Relaxed crystal structures

Sr6Nb2O11 (P1), relaxed in r2SCAN+rVV10:
{"group": "P1", "cell": {"a": 5.943, "b": 5.914, "c": 19.271, "alpha": 97.97, "beta": 91.18, "gamma": 119.89}, "sites": [["Sr", "1a", 0, 0, 0], ["Sr", "1a", 0.0385, 0.9185, 0.8112], ["Sr", "1a", 0.09, 0.1152, 0.1835], ["Sr", "1a", 0.2729, 0.4516, 0.5997], ["Sr", "1a", 0.3164, 0.6279, 0.9707], ["Sr", "1a", 0.3548, 0.5858, 0.7826], ["Sr", "1a", 0.4613, 0.848, 0.3113], ["Sr", "1a", 0.5998, 1.0761, 0.4997], ["Sr", "1a", 0.6356, 0.1649, 0.6833], ["Sr", "1a", 0.7225, 0.3869, 0.0995], ["Sr", "1a", 0.8089, 0.5018, 0.2827], ["Sr", "1a", 0.9086, 0.7309, 0.4712], ["Nb", "1a", 0.2636, 0.2913, 0.3912], ["Nb", "1a", 0.4066, 0.7488, 0.141], ["Nb", "1a", 0.6746, 0.3495, 0.8912], ["Nb", "1a", 0.9589, 0.815, 0.6411], ["O", "1a", 0.0837, 0.251, 0.4716], ["O", "1a", 0.1096, 0.9028, 0.3658], ["O", "1a", 0.1221, 0.3355, 0.31], ["O", "1a", 0.2076, 0.1615, 0.7031], ["O", "1a", 0.2452, 0.8655, 0.5782], ["O", "1a", 0.0617, 0.6174, 0.6989], ["O", "1a", 0.1591, 0.3929, 0.0874], ["O", "1a", 0.1295, 0.7197, 0.2024], ["O", "1a", 0.294, 0.9251, 0.0763], ["O", "1a", 0.317, 0.2211, 0.9192], ["O", "1a", 0.4988, 0.6787, 0.4182], ["O", "1a", 0.5431, 1.0894, 0.8101], ["O", "1a", 0.5972, 0.2906, 0.3901], ["O", "1a", 0.6764, 0.774, 0.0766], ["O", "1a", 0.5287, 0.5797, 0.2048], ["O", "1a", 0.6752, 0.6839, 0.8905], ["O", "1a", 0.6555, 0.1002, 0.1986], ["O", "1a", 0.7067, 0.4797, 0.5763], ["O", "1a", 0.8444, 1.0048, 0.5861], ["O", "1a", 0.6828, 0.7628, 0.7041], ["O", "1a", 0.8018, 0.2869, 0.9718], ["O", "1a", 1.0341, 0.5548, 0.864]]}

SrSeO4 (P21/c), relaxed in r2SCAN+rVV10:
{"group": "P2_1/c", "cell": {"a": 6.83, "b": 7.308, "c": 8.628, "beta": 127.24}, "sites": [["Sr", "4e", 0.1748, 0.1573, 0.278], ["Se", "4e", 0.3108, 0.6657, 0.1941], ["O", "4e", 0.1167, 0.6607, 0.6154], ["O", "4e", 0.194, 0.504, 0.2482], ["O", "4e", 0.3285, 0.6118, 0.0176], ["O", "4e", 0.4057, 0.2158, 0.1224]]}

SrSeO4 (I41/a), relaxed in r2SCAN+rVV10:
{"group": "I4_1/a", "origin": 2, "cell": {"a": 5.214, "c": 12.092}, "sites": [["Sr", "4b", 0, 0.25, 0.625], ["Se", "4a", 0, 0.25, 0.125], ["O", "16f", 0.1169, 0.0137, 0.1999]]}

SrBiO3 (P21/c), relaxed in r2SCAN+rVV10:
{"group": "P2_1/c", "cell": {"a": 5.925, "b": 6.111, "c": 10.324, "beta": 124.95}, "sites": [["Sr", "4e", 0.2365, 0.0509, 0.7506], ["Bi", "2a", 0, 0, 0], ["Bi", "2d", 0.5, 0, 0.5], ["O", "4e", 0.129, 0.2145, 0.4414], ["O", "4e", 0.2352, 0.6926, 0.4474], ["O", "4e", 0.3427, 0.0416, 0.2378]]}
